Relaxed point defects in ScAgSCl2 (P21/m)

Each is one defect in a periodic cell, named by the atoms that it adds and removes. Nearby atoms may have rearranged, and its site needn't be the most stable one. Unless it was free, the lattice is the bulk crystal's, which may come from another functional.

Cl in place of one Ag atom (Ag9Cl21S10Sc10, charge +2), relaxed in r2SCAN+rVV10:
50
Lattice="-6.9423 7.4296 -0.1206 6.8534 0 -8.6093 -7.0312 -3.7148 -8.8504" pbc="T T T"
Ag -6.64 3.015 -16.51
Sc -3.199 0.886 -15.943
Cl -0.884 -2.836 -14.744
Cl -4.078 -0.982 -14.598
Cl -4.117 2.769 -14.456
Cl -3.094 4.711 -11.777
Cl -3.036 -2.746 -11.706
Cl -6.059 -1.038 -11.666
Cl -3.103 0.851 -11.732
Cl -6.582 2.556 -11.558
Cl 0.472 -1.013 -11.513
Cl 0.362 2.82 -11.434
Sc -11.236 2.712 -10.931
Sc -4.302 2.84 -10.805
Sc 2.577 -0.891 -10.308
Sc -4.107 -0.947 -10.182
Ag -7.567 0.686 -10.144
Ag -0.614 4.718 -9.878
Ag -0.538 0.873 -9.755
Ag -7.538 4.573 -9.748
S -9.217 -0.843 -9.017
S -9.487 3.022 -8.906
S -5.075 4.584 -8.92
S -2.189 6.438 -8.903
S -2.487 2.544 -8.813
S -11.285 4.226 -8.841
S 1.812 4.726 -8.772
S -4.295 1.336 -8.743
S 1.884 0.91 -8.632
S -2.027 -0.928 -8.461
Cl -5.921 -0.894 -8.442
Ag -6.386 2.691 -7.707
Ag 0.476 2.809 -7.544
Ag 0.428 -0.948 -7.411
Sc -3.068 4.681 -7.231
Sc 4.12 0.951 -7.145
Sc -9.634 4.686 -6.853
Sc -2.711 0.871 -6.739
Cl -7.845 1.144 -6.401
Cl -0.891 4.565 -6.164
Cl -4.021 6.539 -5.895
Cl -4.012 2.822 -5.782
Cl -7.503 4.626 -5.814
Cl -3.987 -0.938 -5.683
Cl -0.598 1.058 -5.701
Cl -3.073 4.549 -3.093
Cl -3.192 0.963 -3.009
Cl -6.38 6.646 -3.003
Sc -4.307 2.784 -1.641
Ag -0.628 1.038 -1.248

Cl in place of one Ag atom (Ag9Cl21S10Sc10, charge -2), relaxed in r2SCAN+rVV10:
50
Lattice="-6.9423 7.4296 -0.1206 6.8534 0 -8.6093 -7.0312 -3.7148 -8.8504" pbc="T T T"
Ag -6.743 3.248 -16.09
Sc -3.048 0.885 -15.976
Cl -4.308 -0.896 -14.612
Cl -4.021 2.807 -14.581
Cl -1.322 -2.796 -14.4
Cl -1.235 0.846 -14.389
Cl -6.18 2.83 -11.756
Cl -2.938 4.781 -11.785
Cl -3.328 -2.632 -11.619
Cl 0.66 -0.989 -11.643
Cl -6.457 -0.933 -11.561
Cl -3.295 0.754 -11.622
Cl 0.589 2.794 -11.631
Sc -11.006 2.72 -10.678
Sc -4.02 2.859 -10.563
Sc 2.729 -0.904 -10.31
Ag -0.641 0.875 -10.115
Sc -4.635 -0.942 -9.87
Ag -7.414 0.89 -9.93
Ag -7.355 4.528 -9.948
Ag -0.429 4.893 -9.715
S -8.918 2.689 -8.998
S -9.293 -0.999 -8.916
S -2.163 -0.952 -8.872
S -1.928 2.87 -8.903
S -11.759 4.198 -8.867
S -4.929 4.658 -8.899
S -4.784 1.37 -8.762
S -2.154 6.616 -8.835
S 1.772 0.862 -8.71
S 1.933 4.673 -8.744
Cl -6.366 -0.927 -8.026
Ag 0.242 -0.996 -7.652
Ag 0.43 2.884 -7.571
Ag -6.629 2.253 -7.38
Sc -9.736 4.585 -7.383
Sc -2.758 0.977 -7.289
Sc -2.879 4.692 -7.333
Sc 3.847 0.947 -7.065
Cl -7.58 4.478 -6.145
Cl -0.792 4.807 -5.986
Cl -3.681 -0.92 -5.878
Cl -0.687 0.99 -5.945
Cl -3.802 2.834 -5.894
Cl -4.14 6.405 -5.942
Cl -3.046 0.96 -3.001
Cl -2.961 4.497 -3.038
Cl -6.16 6.489 -3.011
Sc -4.231 2.759 -1.634
Ag -0.381 0.899 -1.042

Cl in place of one Ag atom (Ag9Cl21S10Sc10, charge -1, atomic moments summing to 0.8 μB), loosely relaxed in r2SCAN+rVV10:
50
Lattice="-6.9423 7.4296 -0.1206 6.8534 0 -8.6093 -7.0312 -3.7148 -8.8504" pbc="T T T"
Ag -6.661 3.139 -15.987
Sc -3.056 0.868 -15.94
Cl -4.293 -0.939 -14.644
Cl -4.07 2.793 -14.573
Cl -1.235 -2.735 -14.467
Cl -1.204 0.905 -14.42
Cl -6.255 2.806 -11.772
Cl -2.963 4.746 -11.799
Cl -3.297 -2.646 -11.609
Cl 0.647 -1.01 -11.614
Cl -3.286 0.769 -11.636
Cl 0.584 2.787 -11.617
Cl -6.438 -0.944 -11.543
Sc -11.087 2.728 -10.67
Sc -4.1 2.88 -10.643
Sc 2.733 -0.891 -10.313
Ag -0.586 0.864 -10.058
Ag -7.535 0.956 -10.118
Sc -4.544 -0.922 -9.96
Ag -7.388 4.529 -9.902
Ag -0.46 4.787 -9.802
S -8.982 2.695 -8.977
S -9.24 -0.987 -8.933
S -2.036 2.791 -8.895
S -11.827 4.266 -8.865
S -4.937 4.645 -8.916
S -2.133 6.55 -8.858
S -2.157 -0.952 -8.823
S 1.816 0.871 -8.71
S -4.698 1.37 -8.707
S 1.917 4.643 -8.741
Cl -6.266 -0.662 -8.105
Ag 0.351 2.861 -7.661
Ag 0.29 -1.005 -7.649
Ag -6.65 2.363 -7.505
Sc -9.763 4.582 -7.354
Sc -2.9 4.683 -7.311
Sc -2.703 0.922 -7.148
Sc 3.906 0.922 -7.092
Cl -7.606 4.497 -6.13
Cl -0.794 4.741 -5.993
Cl -0.615 0.979 -5.909
Cl -3.802 2.817 -5.861
Cl -4.113 6.417 -5.936
Cl -3.716 -0.947 -5.828
Cl -3.024 0.95 -3.005
Cl -2.986 4.537 -3.048
Cl -6.21 6.496 -2.987
Sc -4.203 2.75 -1.664
Ag -0.353 0.952 -0.815

Cl in place of one Sc atom (Ag10Cl21S10Sc9, charge +2), loosely relaxed in r2SCAN+rVV10:
50
Lattice="-6.9423 7.4296 -0.1206 6.8534 0 -8.6093 -7.0312 -3.7148 -8.8504" pbc="T T T"
Ag -6.704 2.853 -16.155
Sc -3.215 0.961 -15.759
Cl -0.805 -2.587 -14.624
Cl -4.095 -1.096 -14.594
Cl -4.659 2.371 -14.511
Cl -1.19 1.029 -14.405
Cl -3.279 4.579 -11.887
Cl -3.373 0.938 -11.849
Cl -3.049 -2.761 -11.641
Cl 0.587 2.77 -11.623
Cl -6.341 -0.945 -11.544
Cl -6.622 2.741 -11.533
Cl 0.624 -0.837 -11.42
Sc -11.131 2.712 -10.683
Sc -4.357 2.79 -10.503
Sc 2.866 -0.952 -10.362
Sc -4.12 -0.865 -10.352
Ag -0.676 1.116 -10.265
Ag -7.656 0.81 -10.24
Ag -7.51 4.673 -9.645
Ag -0.494 4.501 -9.464
S -9.04 -0.781 -8.997
S -1.861 -0.562 -9.045
S -8.92 2.452 -9.033
S -2.2 2.697 -9.025
S -5.025 -2.855 -8.781
S -5.031 0.907 -8.776
S -4.818 4.659 -8.802
S 1.918 4.657 -8.782
S -1.987 6.5 -8.823
S 2.062 0.871 -8.651
Cl -10.183 4.529 -7.851
Ag -6.586 2.551 -7.555
Ag 0.651 -0.942 -7.482
Ag 0.647 2.77 -7.38
Sc -2.813 4.652 -7.166
Sc -2.916 0.877 -7.134
Sc 4.199 0.933 -7.102
Ag -6.292 -0.557 -6.992
Cl -7.444 4.667 -6.382
Cl -0.698 0.914 -6.043
Cl -3.941 2.834 -5.922
Cl -0.783 4.493 -5.88
Cl -3.763 6.529 -5.85
Cl -4.012 -0.674 -5.711
Cl -3.147 4.563 -3.151
Cl -2.938 0.98 -3.007
Cl -6.199 6.593 -2.957
Sc -4.161 2.753 -1.688
Ag -0.593 0.896 -1.304

Cl in place of one Sc atom (Ag10Cl21S10Sc9, charge -2), relaxed in r2SCAN+rVV10:
50
Lattice="-6.9423 7.4296 -0.1206 6.8534 0 -8.6093 -7.0312 -3.7148 -8.8504" pbc="T T T"
Ag -6.453 2.832 -16.224
Sc -3.077 0.908 -15.932
Cl -0.918 -2.804 -14.71
Cl -4.122 -1.121 -14.67
Cl -1.016 0.827 -14.611
Cl -4.551 2.103 -14.48
Cl -3.19 4.665 -11.879
Cl -3.149 1.009 -11.813
Cl -3.044 -2.776 -11.712
Cl -6.365 2.831 -11.659
Cl 0.619 -1.046 -11.618
Cl 0.664 2.825 -11.644
Cl -6.143 -1.052 -11.537
Sc -10.875 2.665 -10.527
Sc -4.246 2.861 -10.469
Sc 2.7 -0.952 -10.362
Sc -3.958 -0.793 -10.344
Ag -0.439 1.006 -10.138
Ag -7.325 0.756 -9.913
Ag -7.636 4.62 -9.769
Ag -0.458 4.651 -9.782
S -9.081 -0.998 -8.959
S -8.916 2.508 -9.04
S -1.935 -0.639 -8.944
S -2.146 2.852 -8.908
S -5.031 4.682 -8.873
S -2.098 6.509 -8.949
S -4.98 1.015 -8.844
S 1.945 4.599 -8.756
S 1.879 0.853 -8.705
S -4.725 -2.791 -8.639
Ag 0.299 2.701 -7.649
Ag -6.375 -0.909 -7.491
Ag -6.732 2.882 -7.523
Ag 0.177 -1.086 -7.428
Sc -2.929 4.683 -7.363
Sc 4.014 0.872 -7.199
Sc -2.939 0.956 -7.209
Cl -10.322 4.656 -7.232
Cl -3.992 2.961 -5.975
Cl -0.845 4.648 -6.031
Cl -0.864 1.028 -5.879
Cl -3.984 6.496 -5.933
Cl -7.471 4.633 -5.826
Cl -4.421 -0.223 -5.741
Cl -3.072 4.526 -3.119
Cl -3.017 0.941 -2.999
Cl -6.076 6.655 -2.735
Sc -4.134 2.718 -1.66
Ag -0.317 0.967 -0.933

Cl in place of one Sc atom (Ag10Cl21S10Sc9, charge -4), relaxed in r2SCAN+rVV10:
50
Lattice="-6.9423 7.4296 -0.1206 6.8534 0 -8.6093 -7.0312 -3.7148 -8.8504" pbc="T T T"
Ag -6.483 2.975 -16.427
Sc -3.164 1.375 -15.728
Cl -0.874 -2.815 -14.686
Cl -3.889 -1.011 -14.721
Cl -5.254 1.765 -14.481
Cl -6.168 -0.823 -11.888
Cl -3.113 -2.74 -11.809
Cl -3.136 1.035 -11.845
Cl -3.117 4.748 -11.814
Cl 0.695 -0.902 -11.685
Cl -6.341 2.963 -11.683
Cl 0.625 2.777 -11.53
Sc -11.041 2.825 -10.509
Sc -4.2 2.896 -10.502
Sc -4.182 -0.871 -10.426
Sc 2.704 -0.892 -10.324
Ag -7.285 0.78 -9.882
Ag -7.166 -2.544 -9.825
Ag -0.366 1.01 -9.806
Ag -7.556 4.626 -9.748
Ag -0.339 4.717 -9.645
S -8.944 2.546 -9.179
S -8.997 -0.964 -9.114
S -2 -0.708 -9.082
S -4.977 1.042 -8.918
S -2.142 2.928 -8.941
S -5.097 4.706 -8.933
S -2.094 6.48 -8.935
S -4.814 -2.72 -8.836
S 2.051 4.611 -8.756
S 1.985 0.962 -8.743
Ag -6.21 -0.948 -7.44
Sc -2.867 0.969 -7.388
Ag 0.494 2.862 -7.428
Ag -6.942 3.022 -7.432
Sc -3.119 4.705 -7.351
Sc 4.146 0.966 -7.303
Ag -1.337 -1.775 -6.993
Cl -9.696 3.558 -6.155
Cl -7.752 0.785 -6.14
Cl -0.8 0.997 -6.049
Cl -4.047 2.761 -6.047
Cl -1.142 4.545 -5.987
Cl -3.917 6.653 -5.997
Cl -3.975 -0.646 -5.945
Cl -6.622 4.766 -5.594
Cl -3.214 4.657 -3.207
Cl -3.043 0.933 -3.109
Cl -6.2 6.629 -2.862
Sc -4.033 2.778 -1.745

Cl in place of one Sc atom (Ag10Cl21S10Sc9, charge +1, atomic moments summing to 0.8 μB), relaxed in r2SCAN+rVV10:
50
Lattice="-6.9423 7.4296 -0.1206 6.8534 0 -8.6093 -7.0312 -3.7148 -8.8504" pbc="T T T"
Ag -6.664 2.854 -16.175
Sc -3.129 0.971 -15.832
Cl -0.837 -2.636 -14.658
Cl -4.067 -1.081 -14.636
Cl -4.592 2.331 -14.548
Cl -1.168 1.043 -14.387
Cl -3.273 4.588 -11.858
Cl -3.333 0.93 -11.823
Cl -3.048 -2.75 -11.682
Cl -6.263 -0.989 -11.633
Cl -6.518 2.805 -11.61
Cl 0.627 2.76 -11.585
Cl 0.581 -0.864 -11.435
Sc -11.037 2.698 -10.662
Sc -4.349 2.777 -10.478
Sc -4.122 -0.884 -10.35
Sc 2.813 -0.955 -10.345
Ag -7.602 0.785 -10.325
Ag -0.659 1.094 -10.258
Ag -7.584 4.635 -9.593
Ag -0.465 4.522 -9.499
S -8.893 2.464 -9.097
S -8.99 -0.872 -8.958
S -1.854 -0.576 -9.027
S -2.169 2.682 -9.004
S -2.018 6.477 -8.875
S -5.036 -2.872 -8.821
S -5.049 0.885 -8.775
S -4.881 4.649 -8.81
S 1.954 4.64 -8.778
S 1.981 0.848 -8.656
Cl -10.311 4.707 -7.738
Ag -6.609 2.614 -7.549
Ag 0.579 -0.949 -7.409
Ag 0.622 2.772 -7.366
Sc 4.161 0.931 -7.17
Sc -2.833 4.657 -7.233
Sc -2.946 0.882 -7.13
Ag -6.33 -0.556 -6.981
Cl -7.48 4.674 -6.262
Cl -0.753 0.951 -5.989
Cl -3.953 2.865 -5.946
Cl -0.8 4.533 -5.914
Cl -3.799 6.508 -5.889
Cl -4.107 -0.504 -5.592
Cl -3.127 4.515 -3.149
Cl -2.924 0.961 -2.974
Cl -6.153 6.565 -2.911
Sc -4.102 2.725 -1.628
Ag -0.559 0.904 -1.327

Cl in place of one Sc atom (Ag10Cl21S10Sc9, charge -3, atomic moments summing to 0.8 μB), relaxed in r2SCAN+rVV10:
50
Lattice="-6.9423 7.4296 -0.1206 6.8534 0 -8.6093 -7.0312 -3.7148 -8.8504" pbc="T T T"
Ag -6.34 2.97 -16.063
Sc -3.097 0.999 -15.982
Cl -4.208 -1.005 -14.728
Cl -1.092 -2.819 -14.61
Cl -1.088 0.706 -14.596
Cl -4.233 2.532 -14.555
Cl -3.273 -2.773 -11.783
Cl -3.357 0.96 -11.819
Cl -3.186 4.634 -11.798
Cl 0.661 -1.034 -11.663
Cl -6.394 -0.885 -11.719
Cl -6.422 2.891 -11.679
Cl 0.63 2.661 -11.527
Sc -11.187 2.818 -10.467
Sc -4.293 -0.905 -10.361
Sc 2.709 -0.92 -10.357
Sc -4.31 2.823 -10.449
Ag -0.478 0.828 -9.988
Ag -7.466 0.86 -10.001
Ag -0.553 4.679 -9.978
Ag -7.6 4.629 -9.723
S -2.112 -0.77 -9.086
S -9.091 -0.965 -8.973
S -9.079 2.652 -9.041
S -2.183 2.816 -8.951
S -5.051 4.714 -8.868
S -2.118 6.529 -8.942
S -4.957 -2.755 -8.781
S -5.051 1.023 -8.808
S 1.889 0.878 -8.74
S 1.86 4.611 -8.731
Ag 0.241 2.816 -7.794
Ag -6.834 2.578 -7.706
Ag -6.436 -1.023 -7.445
Sc -2.914 4.648 -7.388
Ag 0.176 -1.223 -7.336
Sc -2.868 0.793 -7.296
Sc 3.951 0.922 -7.215
Cl -8.93 5.258 -6.171
Cl -0.695 1.02 -6.071
Cl -0.807 4.773 -6.085
Cl -4.001 6.487 -5.983
Cl -4.395 -0.426 -5.85
Cl -3.682 2.822 -5.925
Cl -6.603 4.102 -5.716
Cl -3.184 4.631 -3.075
Cl -3.011 0.95 -3.03
Cl -6.237 6.505 -2.987
Sc -4.097 2.765 -1.66
Ag -0.274 0.93 -0.831

S in place of one Cl atom (Ag10Cl19S11Sc10, charge -1), loosely relaxed in r2SCAN+rVV10:
50
Lattice="-6.9423 7.4296 -0.1206 6.8534 0 -8.6093 -7.0312 -3.7148 -8.8504" pbc="T T T"
Ag -6.75 2.782 -16.507
Sc -2.973 0.94 -16.008
Cl -0.916 -2.788 -14.676
Cl -4.079 -0.924 -14.651
Cl -4.07 2.765 -14.643
Cl -3.195 -2.798 -11.752
Cl -6.319 -0.905 -11.765
Cl -3.181 0.931 -11.728
Cl -6.315 2.787 -11.683
Cl -3.137 4.609 -11.722
Cl 0.625 -0.937 -11.589
Cl 0.622 2.759 -11.571
Sc -11.182 2.792 -10.496
Sc -4.278 -0.94 -10.412
Sc -4.243 2.778 -10.355
Sc 2.726 -0.932 -10.305
Ag -7.468 4.627 -10.01
Ag -0.58 4.638 -9.993
Ag -7.436 0.874 -9.937
Ag -0.535 0.909 -9.898
S -9.055 -0.931 -8.979
S -9.072 2.789 -8.992
S -2.149 -0.933 -8.896
S -2.128 6.513 -8.873
S -5.047 -2.772 -8.788
S -5.051 0.892 -8.786
S -2.134 2.782 -8.843
S -5.019 4.675 -8.792
S 1.918 0.902 -8.673
S 1.915 4.645 -8.651
Ag -6.582 2.731 -7.73
Ag 0.314 2.834 -7.663
Ag 0.25 -0.938 -7.589
Sc -2.908 4.642 -7.263
Sc -9.885 4.723 -7.297
Sc -2.939 0.83 -7.165
Sc 4.031 0.947 -7.145
Ag -5.975 -0.961 -6.721
Cl -7.771 0.877 -6.056
Cl -7.688 4.534 -6.114
Cl -0.731 1.022 -5.995
Cl -3.997 2.805 -5.913
Cl -0.841 4.68 -5.932
Cl -3.984 6.516 -5.918
S -3.736 -0.946 -5.714
Cl -3.053 0.957 -2.98
Cl -3.115 4.646 -3.019
Cl -6.249 6.523 -2.94
Sc -4.141 2.788 -1.639
Ag -0.363 1.053 -1.07

S in place of one Ag atom (Ag9Cl20S11Sc10, charge +1), loosely relaxed in r2SCAN+rVV10:
50
Lattice="-6.9423 7.4296 -0.1206 6.8534 0 -8.6093 -7.0312 -3.7148 -8.8504" pbc="T T T"
Ag -6.734 2.965 -16.616
Sc -3.013 0.946 -15.938
Cl -0.914 -2.817 -14.72
Cl -4.067 -0.924 -14.628
Cl -4.014 2.818 -14.567
Cl -3.126 -2.783 -11.714
Cl -6.239 -0.912 -11.699
Cl -3.102 0.916 -11.702
Cl -3.163 4.645 -11.708
Cl 0.578 -1.001 -11.564
Cl -6.342 2.638 -11.587
Cl 0.502 2.838 -11.538
Sc -11.178 2.739 -10.61
Sc -4.188 2.82 -10.458
Sc -4.181 -0.93 -10.426
Ag -7.821 0.931 -10.258
Sc 2.612 -0.945 -10.216
Ag -0.481 0.914 -9.866
Ag -7.438 4.64 -9.939
Ag -0.59 4.602 -9.824
S -9.163 -0.896 -9.008
S -9.178 2.887 -8.948
S -2.168 6.465 -8.86
S -2.206 2.683 -8.783
S -5.028 4.537 -8.758
S -2.048 -0.928 -8.741
S 1.872 4.743 -8.652
S 1.885 0.909 -8.603
S -4.857 -2.645 -8.533
S -4.852 0.78 -8.52
S -6.029 -0.935 -8.291
Ag -6.612 2.651 -7.82
Ag 0.339 2.821 -7.553
Ag 0.334 -0.951 -7.506
Sc -2.916 4.625 -7.181
Sc 4.078 0.937 -7.102
Sc -9.608 4.673 -7.116
Sc -2.661 0.884 -6.99
Cl -7.775 0.961 -6.162
Cl -0.81 4.654 -5.967
Cl -7.519 4.579 -5.93
Cl -4.002 6.505 -5.897
Cl -0.599 0.978 -5.751
Cl -3.916 2.747 -5.831
Cl -3.739 -0.943 -5.701
Cl -3.169 4.619 -3.057
Cl -3.22 0.934 -2.989
Cl -6.281 6.64 -2.882
Sc -4.286 2.775 -1.589
Ag -0.806 0.999 -1.484

S in place of one Sc atom (Ag10Cl20S11Sc9, charge +1), loosely relaxed in r2SCAN+rVV10:
50
Lattice="-6.9423 7.4296 -0.1206 6.8534 0 -8.6093 -7.0312 -3.7148 -8.8504" pbc="T T T"
Ag -6.639 2.783 -16.33
Sc -3.141 0.955 -15.744
Cl -0.863 -2.778 -14.623
Cl -4.11 -1.037 -14.579
Cl -4.389 2.608 -14.576
Cl -3.242 4.64 -11.809
Cl -3.061 -2.779 -11.678
Cl -6.314 -1.054 -11.676
Cl -3.079 0.896 -11.708
Cl -6.395 2.655 -11.616
Cl 0.55 -0.801 -11.442
Sc -11.172 2.746 -10.625
Sc -4.234 -0.889 -10.469
Sc -4.21 2.799 -10.403
Sc 2.765 -0.937 -10.281
Ag -7.49 0.862 -10.029
Ag -0.514 1.064 -9.972
Ag -7.228 4.615 -10.001
Ag -0.495 4.563 -9.785
S -9.026 -0.806 -8.888
S -9.134 2.988 -8.853
S -2.026 6.49 -8.867
S -4.944 -2.789 -8.76
S -5.013 0.924 -8.808
S -2.114 2.638 -8.836
S -4.901 4.642 -8.786
S -2.181 -1.119 -8.735
S 1.962 4.659 -8.711
S 1.997 0.908 -8.632
S -9.939 4.652 -7.817
Ag -6.578 -0.89 -7.586
Ag -6.534 2.709 -7.628
Ag 0.412 -0.87 -7.546
Ag 0.415 2.735 -7.545
Sc -2.803 4.622 -7.237
Sc 4.129 0.919 -7.104
Sc -3.033 0.903 -7.032
Cl -7.635 4.653 -6.277
Cl -7.866 0.975 -5.971
Cl -0.875 0.91 -5.906
Cl -3.986 2.883 -5.852
Cl -0.76 4.554 -5.922
Cl -3.852 6.48 -5.888
Cl -4.265 -0.749 -5.837
Cl -2.996 0.94 -2.99
Cl -6.131 2.883 -2.997
Cl -2.915 4.661 -2.948
Cl -6.234 6.554 -2.928
Sc -4.107 2.767 -1.64
Ag -0.587 0.972 -1.24

S in place of one Sc atom (Ag10Cl20S11Sc9, charge -1), relaxed in r2SCAN+rVV10:
50
Lattice="-6.9423 7.4296 -0.1206 6.8534 0 -8.6093 -7.0312 -3.7148 -8.8504" pbc="T T T"
Ag -6.676 2.956 -16.3
Sc -3.368 1.229 -15.86
Cl -0.971 -2.598 -14.72
Cl -4.277 -0.971 -14.708
Cl -1.394 0.995 -14.447
Cl -4.954 2.235 -14.354
Cl -3.096 -2.772 -11.785
Cl 0.77 -0.932 -11.78
Cl -3.309 1.007 -11.78
Cl -3.215 4.594 -11.824
Cl -6.198 -1.152 -11.468
Cl -6.518 2.607 -11.386
Sc -11.16 2.737 -10.716
Sc -3.992 -0.87 -10.35
Sc 2.773 -0.897 -10.378
Sc -4.277 2.843 -10.353
Ag -0.404 1.058 -10.131
Ag -7.41 4.77 -10.057
Ag -0.529 4.685 -9.852
Ag -7.224 0.604 -9.549
S -1.866 -0.697 -9.065
S -9.018 2.765 -9.053
S -9.145 -0.759 -8.88
S -2.136 2.866 -8.905
S -2.082 6.576 -8.895
S 1.934 0.925 -8.779
S 1.865 4.706 -8.831
S -5.017 4.761 -8.85
S -4.808 -2.873 -8.739
S -4.89 0.919 -8.71
Ag 0.357 2.782 -7.672
S -10.021 4.023 -7.747
Ag 0.052 -1.242 -7.396
Sc -2.696 0.871 -7.265
Ag -6.321 2.472 -7.317
Sc -2.935 4.694 -7.313
Sc 3.972 1.035 -7.193
Ag -6.283 -0.483 -6.671
Cl -0.634 0.944 -5.955
Cl -7.444 4.276 -6.002
Cl -0.888 4.632 -6.021
Cl -3.968 6.569 -5.955
Cl -3.845 -0.808 -5.918
Cl -3.818 2.789 -5.914
Cl -6.127 2.847 -3.06
Cl -2.959 4.643 -3.053
Cl -2.939 0.989 -3.043
Cl -6.23 6.542 -3.021
Sc -4.082 2.782 -1.68
Ag -0.521 1.031 -1.025

S in place of one Sc atom (Ag10Cl20S11Sc9, charge -3), loosely relaxed in r2SCAN+rVV10:
50
Lattice="-6.9423 7.4296 -0.1206 6.8534 0 -8.6093 -7.0312 -3.7148 -8.8504" pbc="T T T"
Sc -3.011 1.114 -15.987
Ag -6.396 3.024 -16.032
Cl -4.184 -0.941 -14.705
Cl -1.135 -2.85 -14.554
Cl -0.991 0.581 -14.582
Cl -4.436 2.385 -14.467
Cl -3.356 -2.719 -11.806
Cl 0.78 -0.921 -11.81
Cl -6.296 -0.816 -11.775
Cl -3.259 0.987 -11.758
Cl -3.149 4.696 -11.822
Cl -6.331 2.903 -11.728
Cl 0.594 2.73 -11.556
Sc -11.39 2.871 -10.548
Sc -4.267 2.89 -10.448
Sc -4.282 -0.865 -10.347
Sc 2.735 -0.87 -10.333
Ag -7.438 4.809 -10.128
Ag -0.434 0.907 -10.036
Ag -0.51 4.733 -9.928
Ag -7.282 0.585 -9.789
S -9.006 2.499 -9.553
Ag -7.261 -2.604 -9.5
S -2.013 -0.73 -9.116
S -9.152 -0.938 -8.956
S -2.154 2.912 -8.944
S -5.082 4.745 -8.891
S -2.126 6.58 -8.902
S -5.037 1.071 -8.775
S -4.869 -2.729 -8.741
S 1.865 0.909 -8.73
S 1.847 4.68 -8.71
Ag 0.313 2.809 -7.707
S -8.75 3.33 -7.684
Sc -2.823 0.926 -7.369
Sc -2.987 4.722 -7.379
Ag -6.219 -1.074 -7.175
Sc 3.9 0.956 -7.157
Ag -0.892 -1.529 -7.092
Ag -6.301 2.811 -7.126
Cl -0.897 4.734 -6.069
Cl -0.781 1.079 -6.01
Cl -4.063 6.512 -5.976
Cl -3.852 -0.734 -5.941
Cl -3.843 2.828 -5.924
Cl -6.957 4.689 -5.346
Cl -3.32 4.704 -3.092
Cl -3.05 1.029 -3.031
Cl -6.46 6.761 -2.896
Sc -4.164 2.795 -1.63

S in place of one Sc atom (Ag10Cl20S11Sc9, charge -2, atomic moments summing to 0.8 μB), relaxed in r2SCAN+rVV10:
50
Lattice="-6.9423 7.4296 -0.1206 6.8534 0 -8.6093 -7.0312 -3.7148 -8.8504" pbc="T T T"
Sc -3.03 1.168 -16.023
Ag -6.405 2.957 -15.995
Cl -4.162 -0.847 -14.715
Cl -1.11 -2.826 -14.562
Cl -1.002 0.633 -14.63
Cl -4.257 2.617 -14.53
Cl -6.281 -0.876 -11.866
Cl -3.298 -2.754 -11.782
Cl 0.804 -0.825 -11.817
Cl -3.247 0.982 -11.757
Cl -3.111 4.732 -11.82
Cl -6.346 2.962 -11.71
Cl 0.574 2.731 -11.519
Sc -11.431 2.856 -10.584
Sc -4.255 2.924 -10.48
Sc -4.306 -0.891 -10.398
Sc 2.747 -0.865 -10.32
Ag -7.31 4.997 -10.098
Ag -7.287 0.499 -9.937
Ag -0.429 0.877 -9.913
Ag -0.521 4.755 -9.886
S -8.999 2.404 -9.563
Ag -7.287 -2.615 -9.526
S -2.081 -0.759 -9.081
S -9.156 -0.905 -8.95
S -2.147 2.916 -8.935
S -5.038 4.75 -8.877
S -2.108 6.621 -8.884
S -4.901 -2.746 -8.78
S -5.084 1.083 -8.835
S 1.882 0.93 -8.711
S 1.833 4.697 -8.701
S -8.383 3.326 -7.852
Ag 0.294 2.772 -7.652
Sc -2.905 0.979 -7.42
Sc -2.957 4.775 -7.382
Ag -6.249 -1.099 -7.222
Sc 3.905 0.992 -7.125
Ag -1.421 -1.654 -6.884
Ag -6.156 2.6 -6.886
Cl -0.847 0.896 -6.056
Cl -0.871 4.674 -6.039
Cl -4.055 6.53 -5.962
Cl -3.953 -0.658 -5.924
Cl -3.79 2.858 -5.879
Cl -7.076 4.557 -5.409
Cl -3.306 4.7 -3.09
Cl -3.012 1.045 -2.997
Cl -6.463 6.698 -2.959
Sc -4.171 2.807 -1.636

Ag in place of one Cl atom (Ag11Cl19S10Sc10, charge +2), loosely relaxed in r2SCAN+rVV10:
50
Lattice="-6.9423 7.4296 -0.1206 6.8534 0 -8.6093 -7.0312 -3.7148 -8.8504" pbc="T T T"
Ag -6.797 2.834 -16.334
Sc -3.173 0.98 -15.891
Cl -0.875 -2.662 -14.621
Cl -4.153 -0.901 -14.545
Cl -1.091 0.892 -14.481
Cl -4.145 2.872 -14.503
Cl -3.174 -2.733 -11.709
Cl -6.325 -0.905 -11.716
Cl -3.175 0.977 -11.655
Cl -3.199 4.696 -11.654
Cl 0.628 -0.759 -11.571
Cl -6.33 2.812 -11.598
Cl 0.625 2.905 -11.519
Sc -11.192 2.799 -10.553
Sc -4.285 -0.863 -10.38
Ag -7.658 4.749 -10.431
Sc -4.219 2.837 -10.304
Sc 2.668 -0.885 -10.195
Ag -7.559 0.9 -10.158
Ag -0.536 0.979 -9.851
Ag -0.549 4.762 -9.786
S -5.216 -2.775 -8.86
S -9.083 -0.837 -8.863
S -2.154 -1.016 -8.784
S -2.077 2.806 -8.809
S -9.127 2.878 -8.78
S -2.125 6.601 -8.821
S -4.995 0.963 -8.663
S 1.878 4.71 -8.652
S 1.931 0.986 -8.597
S -4.979 4.675 -8.61
Ag -6.731 2.92 -8.161
Ag 0.264 -1.037 -7.785
Ag -6.673 -0.814 -7.778
Ag 0.315 2.741 -7.473
Sc -10.296 4.691 -7.436
Sc -2.773 0.906 -7.222
Sc -2.754 4.747 -7.198
Sc 4.038 0.989 -7.004
Cl -0.692 0.646 -5.939
Cl -0.705 4.636 -5.858
Cl -3.942 -0.862 -5.801
Cl -3.877 6.512 -5.817
Cl -3.649 2.816 -5.722
Ag -5.991 2.183 -5.385
Cl -3.103 0.966 -2.96
Cl -6.206 6.491 -3
Cl -2.996 4.676 -2.939
Sc -4.094 2.822 -1.564
Ag -0.596 0.966 -1.385
